Relaxed surfaces of ZnGeN2 (Pna21)

Miller indices refer to the conventional cell with roughly a = 5.5 Å, b = 6.4 Å, c = 5.2 Å. A slab's termination, or an adsorbate's site, needn't be the most stable one. Unless it was free, the lattice is the bulk crystal's, which may come from another functional.

A (100) slab with O added as an adsorbate (8 Ge, 16 N, 1 O and 8 Zn atoms, net moment 2 μB), relaxed in r2SCAN with the first 20 atoms held:
33
Lattice="5.1875 0 0 0 6.425 0 0 0 23.1764" pbc="T T F"
N 4.617 4.08 5.684
N 4.436 0.723 5.967
Zn 2.753 4.008 5.984
Ge 2.699 0.764 6.17
Zn 5.171 2.463 6.572
Ge 5.13 5.538 6.567
N 1.82 5.675 6.562
N 1.995 2.318 6.795
N 4.627 5.549 8.437
Ge 2.593 2.434 8.61
N 4.438 2.516 8.628
Zn 2.6 5.624 8.584
N 1.839 3.943 9.341
Zn 5.168 0.811 9.389
Ge 5.16 4.04 9.372
N 2.019 0.913 9.508
N 4.613 4.126 11.168
N 4.433 0.73 11.336
Ge 2.566 0.828 11.304
Zn 2.574 4.024 11.287
Ge 5.163 5.635 12.098
N 1.838 5.736 12.07
N 2.009 2.335 12.232
Zn 5.155 2.435 12.153
N 4.589 5.524 13.87
Ge 2.552 2.457 14.042
Zn 2.59 5.597 14.05
N 4.405 2.517 14.114
Zn 5.177 0.808 14.666
N 1.925 0.87 14.745
N 1.819 3.947 14.737
Ge 0.016 4.039 14.833
O 4.806 4.362 16.527

A (100) slab with O added as an adsorbate (8 Ge, 16 N, 1 O and 8 Zn atoms, net moment 2 μB), relaxed in r2SCAN with the first 20 atoms held:
33
Lattice="5.1875 0 0 0 6.425 0 0 0 23.1764" pbc="T T F"
N 4.617 4.08 5.684
N 4.436 0.723 5.967
Zn 2.753 4.008 5.984
Ge 2.699 0.764 6.17
Zn 5.171 2.463 6.572
Ge 5.13 5.538 6.567
N 1.82 5.675 6.562
N 1.995 2.318 6.795
N 4.627 5.549 8.437
Ge 2.593 2.434 8.61
N 4.438 2.516 8.628
Zn 2.6 5.624 8.584
N 1.839 3.943 9.341
Zn 5.168 0.811 9.389
Ge 5.16 4.04 9.372
N 2.019 0.913 9.508
N 4.613 4.126 11.168
N 4.433 0.73 11.336
Ge 2.566 0.828 11.304
Zn 2.574 4.024 11.287
N 1.821 5.726 11.948
Ge 5.183 5.636 12.069
Zn 5.157 2.436 12.162
N 2.018 2.331 12.272
N 4.681 5.508 13.828
Ge 2.596 2.378 14.065
N 4.448 2.477 14.143
Zn 0.099 0.76 14.624
N 1.799 3.863 14.839
N 2.02 0.798 14.895
Ge 5.162 4.039 14.9
Zn 2.889 5.494 15.175
O 4.317 4.684 16.274

A (100) slab with O added as an adsorbate (8 Ge, 16 N, 1 O and 8 Zn atoms), relaxed in r2SCAN with the first 20 atoms held:
33
Lattice="5.1875 0 0 0 6.425 0 0 0 23.1764" pbc="T T F"
N 4.617 4.08 5.684
N 4.436 0.723 5.967
Zn 2.753 4.008 5.984
Ge 2.699 0.764 6.17
Zn 5.171 2.463 6.572
Ge 5.13 5.538 6.567
N 1.82 5.675 6.562
N 1.995 2.318 6.795
N 4.627 5.549 8.437
Ge 2.593 2.434 8.61
N 4.438 2.516 8.628
Zn 2.6 5.624 8.584
N 1.839 3.943 9.341
Zn 5.168 0.811 9.389
Ge 5.16 4.04 9.372
N 2.019 0.913 9.508
N 4.613 4.126 11.168
N 4.433 0.73 11.336
Ge 2.566 0.828 11.304
Zn 2.574 4.024 11.287
Zn 5.183 2.418 12.113
Ge 5.175 5.644 12.08
N 1.84 5.729 12.057
N 2.028 2.339 12.245
N 4.584 5.558 13.884
Ge 2.553 2.274 14.086
N 4.418 2.45 14.085
Zn 2.569 5.722 14.065
N 1.846 3.948 14.621
Ge 5.157 4.001 14.62
Zn 0.152 0.806 14.742
N 2.021 0.869 15.021
O 1.118 3.974 15.993

A (100) slab with O added as an adsorbate (8 Ge, 16 N, 1 O and 8 Zn atoms), relaxed in r2SCAN with the first 20 atoms held:
33
Lattice="5.1875 0 0 0 6.425 0 0 0 23.1764" pbc="T T F"
N 4.617 4.08 5.684
N 4.436 0.723 5.967
Zn 2.753 4.008 5.984
Ge 2.699 0.764 6.17
Zn 5.171 2.463 6.572
Ge 5.13 5.538 6.567
N 1.82 5.675 6.562
N 1.995 2.318 6.795
N 4.627 5.549 8.437
Ge 2.593 2.434 8.61
N 4.438 2.516 8.628
Zn 2.6 5.624 8.584
N 1.839 3.943 9.341
Zn 5.168 0.811 9.389
Ge 5.16 4.04 9.372
N 2.019 0.913 9.508
N 4.613 4.126 11.168
N 4.433 0.73 11.336
Ge 2.566 0.828 11.304
Zn 2.574 4.024 11.287
N 1.841 5.73 12.046
Zn 5.174 2.405 12.118
Ge 5.177 5.653 12.089
N 2.016 2.324 12.25
N 4.603 5.552 13.888
Zn 2.567 5.628 14.028
Ge 2.55 2.374 14.074
N 4.425 2.476 14.084
Ge 0.087 3.992 14.518
N 1.83 3.936 14.716
N 2.098 0.837 15
Zn 5.017 0.783 15.144
O 3.173 0.755 16.026

A (100) slab with S added as an adsorbate (8 Ge, 16 N, 1 S and 8 Zn atoms), relaxed in r2SCAN with the first 20 atoms held:
33
Lattice="5.1875 0 0 0 6.425 0 0 0 23.1764" pbc="T T F"
N 4.617 4.08 5.684
N 4.436 0.723 5.967
Zn 2.753 4.008 5.984
Ge 2.699 0.764 6.17
Zn 5.171 2.463 6.572
Ge 5.13 5.538 6.567
N 1.82 5.675 6.562
N 1.995 2.318 6.795
N 4.627 5.549 8.437
Ge 2.593 2.434 8.61
N 4.438 2.516 8.628
Zn 2.6 5.624 8.584
N 1.839 3.943 9.341
Zn 5.168 0.811 9.389
Ge 5.16 4.04 9.372
N 2.019 0.913 9.508
N 4.613 4.126 11.168
N 4.433 0.73 11.336
Ge 2.566 0.828 11.304
Zn 2.574 4.024 11.287
Zn 5.169 2.405 12.122
N 1.843 5.733 12.055
Ge 5.176 5.653 12.09
N 2.014 2.32 12.257
N 4.595 5.565 13.878
Zn 2.566 5.64 14.036
Ge 2.545 2.389 14.075
N 4.414 2.474 14.078
Ge 0.059 4.001 14.52
N 1.807 3.944 14.705
N 2.014 0.872 15.007
Zn 5.124 0.79 15.179
S 3.151 0.714 16.437

A (100) slab with S added as an adsorbate (8 Ge, 16 N, 1 S and 8 Zn atoms), relaxed in r2SCAN with the first 20 atoms held:
33
Lattice="5.1875 0 0 0 6.425 0 0 0 23.1764" pbc="T T F"
N 4.617 4.08 5.684
N 4.436 0.723 5.967
Zn 2.753 4.008 5.984
Ge 2.699 0.764 6.17
Zn 5.171 2.463 6.572
Ge 5.13 5.538 6.567
N 1.82 5.675 6.562
N 1.995 2.318 6.795
N 4.627 5.549 8.437
Ge 2.593 2.434 8.61
N 4.438 2.516 8.628
Zn 2.6 5.624 8.584
N 1.839 3.943 9.341
Zn 5.168 0.811 9.389
Ge 5.16 4.04 9.372
N 2.019 0.913 9.508
N 4.613 4.126 11.168
N 4.433 0.73 11.336
Ge 2.566 0.828 11.304
Zn 2.574 4.024 11.287
Zn 5.179 2.424 12.12
Ge 5.173 5.639 12.081
N 1.839 5.727 12.055
N 2.025 2.344 12.246
N 4.591 5.548 13.879
Zn 2.571 5.709 14.041
Ge 2.564 2.275 14.079
N 4.427 2.463 14.072
Zn 0.156 0.807 14.726
N 1.859 3.933 14.708
Ge 5.135 4.01 14.697
N 2.031 0.862 15.003
S 1.216 4 16.451

A (100) slab with S added as an adsorbate (8 Ge, 16 N, 1 S and 8 Zn atoms, net moment 2 μB), relaxed in r2SCAN with the first 20 atoms held:
33
Lattice="5.1875 0 0 0 6.425 0 0 0 23.1764" pbc="T T F"
N 4.617 4.08 5.684
N 4.436 0.723 5.967
Zn 2.753 4.008 5.984
Ge 2.699 0.764 6.17
Zn 5.171 2.463 6.572
Ge 5.13 5.538 6.567
N 1.82 5.675 6.562
N 1.995 2.318 6.795
N 4.627 5.549 8.437
Ge 2.593 2.434 8.61
N 4.438 2.516 8.628
Zn 2.6 5.624 8.584
N 1.839 3.943 9.341
Zn 5.168 0.811 9.389
Ge 5.16 4.04 9.372
N 2.019 0.913 9.508
N 4.613 4.126 11.168
N 4.433 0.73 11.336
Ge 2.566 0.828 11.304
Zn 2.574 4.024 11.287
N 1.831 5.733 12.042
Ge 5.16 5.637 12.082
Zn 5.141 2.417 12.233
N 2.014 2.336 12.257
N 4.545 5.504 13.793
Zn 2.557 5.617 14.005
Ge 2.532 2.417 14.081
N 4.388 2.458 14.28
N 1.753 3.96 14.667
N 1.853 0.848 14.752
Ge 5.127 4.086 14.855
Zn 5.101 0.636 15.048
S 4.835 5.264 16.735

A (100) slab (8 Ge, 16 N and 8 Zn atoms), relaxed in r2SCAN with the first 20 atoms held:
32
Lattice="5.1875 0 0 0 6.425 0 0 0 23.1764" pbc="T T F"
N 4.617 4.08 5.684
N 4.436 0.723 5.967
Zn 2.753 4.008 5.984
Ge 2.699 0.764 6.17
Zn 5.171 2.463 6.572
Ge 5.13 5.538 6.567
N 1.82 5.675 6.562
N 1.995 2.318 6.795
N 4.627 5.549 8.437
Ge 2.593 2.434 8.61
N 4.438 2.516 8.628
Zn 2.6 5.624 8.584
N 1.839 3.943 9.341
Zn 5.168 0.811 9.389
Ge 5.16 4.04 9.372
N 2.019 0.913 9.508
N 4.613 4.126 11.168
N 4.433 0.73 11.336
Ge 2.566 0.828 11.304
Zn 2.574 4.024 11.287
N 1.844 5.728 12.048
Zn 0.005 2.413 12.091
Ge 5.186 5.647 12.068
N 2.032 2.336 12.239
N 4.587 5.531 13.881
Ge 2.534 2.324 14.106
N 4.411 2.461 14.112
Zn 2.575 5.675 14.102
Ge 0.104 3.976 14.501
Zn 0.158 0.797 14.69
N 1.841 3.935 14.709
N 2.022 0.868 14.991

A (100) slab (8 Ge, 16 N and 8 Zn atoms), relaxed in HSE06+D4 with the first 20 atoms held:
32
Lattice="5.1875 0 0 0 6.425 0 0 0 23.1764" pbc="T T F"
N 4.617 4.08 5.684
N 4.436 0.723 5.967
Zn 2.753 4.008 5.984
Ge 2.699 0.764 6.17
Zn 5.171 2.463 6.572
Ge 5.13 5.538 6.567
N 1.82 5.675 6.562
N 1.995 2.318 6.795
N 4.627 5.549 8.437
Ge 2.593 2.434 8.61
N 4.438 2.516 8.628
Zn 2.6 5.624 8.584
N 1.839 3.943 9.341
Zn 5.168 0.811 9.389
Ge 5.16 4.04 9.372
N 2.019 0.913 9.508
N 4.613 4.126 11.168
N 4.433 0.73 11.336
Ge 2.566 0.828 11.304
Zn 2.574 4.024 11.287
Ge 5.186 5.649 12.049
N 1.838 5.733 12.027
Zn 0.01 2.408 12.068
N 2.037 2.333 12.223
N 4.597 5.526 13.855
Ge 2.541 2.328 14.076
N 4.412 2.469 14.093
Zn 2.58 5.672 14.074
Ge 0.113 3.973 14.448
Zn 0.157 0.798 14.668
N 1.839 3.928 14.674
N 2.023 0.872 14.943

A (100) slab with O added as an adsorbate (8 Ge, 16 N, 1 O and 8 Zn atoms), relaxed in HSE06+D4 with the first 20 atoms held:
33
Lattice="5.1875 0 0 0 6.425 0 0 0 23.1764" pbc="T T F"
N 4.617 4.08 5.684
N 4.436 0.723 5.967
Zn 2.753 4.008 5.984
Ge 2.699 0.764 6.17
Zn 5.171 2.463 6.572
Ge 5.13 5.538 6.567
N 1.82 5.675 6.562
N 1.995 2.318 6.795
N 4.627 5.549 8.437
Ge 2.593 2.434 8.61
N 4.438 2.516 8.628
Zn 2.6 5.624 8.584
N 1.839 3.943 9.341
Zn 5.168 0.811 9.389
Ge 5.16 4.04 9.372
N 2.019 0.913 9.508
N 4.613 4.126 11.168
N 4.433 0.73 11.336
Ge 2.566 0.828 11.304
Zn 2.574 4.024 11.287
N 1.834 5.732 12.035
Zn 5.185 2.415 12.09
Ge 5.176 5.646 12.062
N 2.029 2.337 12.227
N 4.585 5.55 13.855
Zn 2.568 5.716 14.033
Ge 2.55 2.278 14.052
N 4.408 2.455 14.057
N 1.836 3.938 14.591
Ge 5.157 3.997 14.569
Zn 0.14 0.806 14.714
N 2.012 0.87 14.967
O 1.12 3.964 15.933

A (100) slab with S added as an adsorbate (8 Ge, 16 N, 1 S and 8 Zn atoms), relaxed in HSE06+D4 with the first 20 atoms held:
33
Lattice="5.1875 0 0 0 6.425 0 0 0 23.1764" pbc="T T F"
N 4.617 4.08 5.684
N 4.436 0.723 5.967
Zn 2.753 4.008 5.984
Ge 2.699 0.764 6.17
Zn 5.171 2.463 6.572
Ge 5.13 5.538 6.567
N 1.82 5.675 6.562
N 1.995 2.318 6.795
N 4.627 5.549 8.437
Ge 2.593 2.434 8.61
N 4.438 2.516 8.628
Zn 2.6 5.624 8.584
N 1.839 3.943 9.341
Zn 5.168 0.811 9.389
Ge 5.16 4.04 9.372
N 2.019 0.913 9.508
N 4.613 4.126 11.168
N 4.433 0.73 11.336
Ge 2.566 0.828 11.304
Zn 2.574 4.024 11.287
N 1.837 5.737 12.037
Zn 5.173 2.4 12.1
Ge 5.176 5.656 12.07
N 2.017 2.316 12.241
N 4.599 5.557 13.851
Ge 2.549 2.393 14.046
Zn 2.569 5.641 14.012
N 4.411 2.482 14.056
Ge 0.07 3.997 14.459
N 1.804 3.938 14.673
N 2.022 0.88 14.966
Zn 5.131 0.794 15.13
S 3.143 0.715 16.383
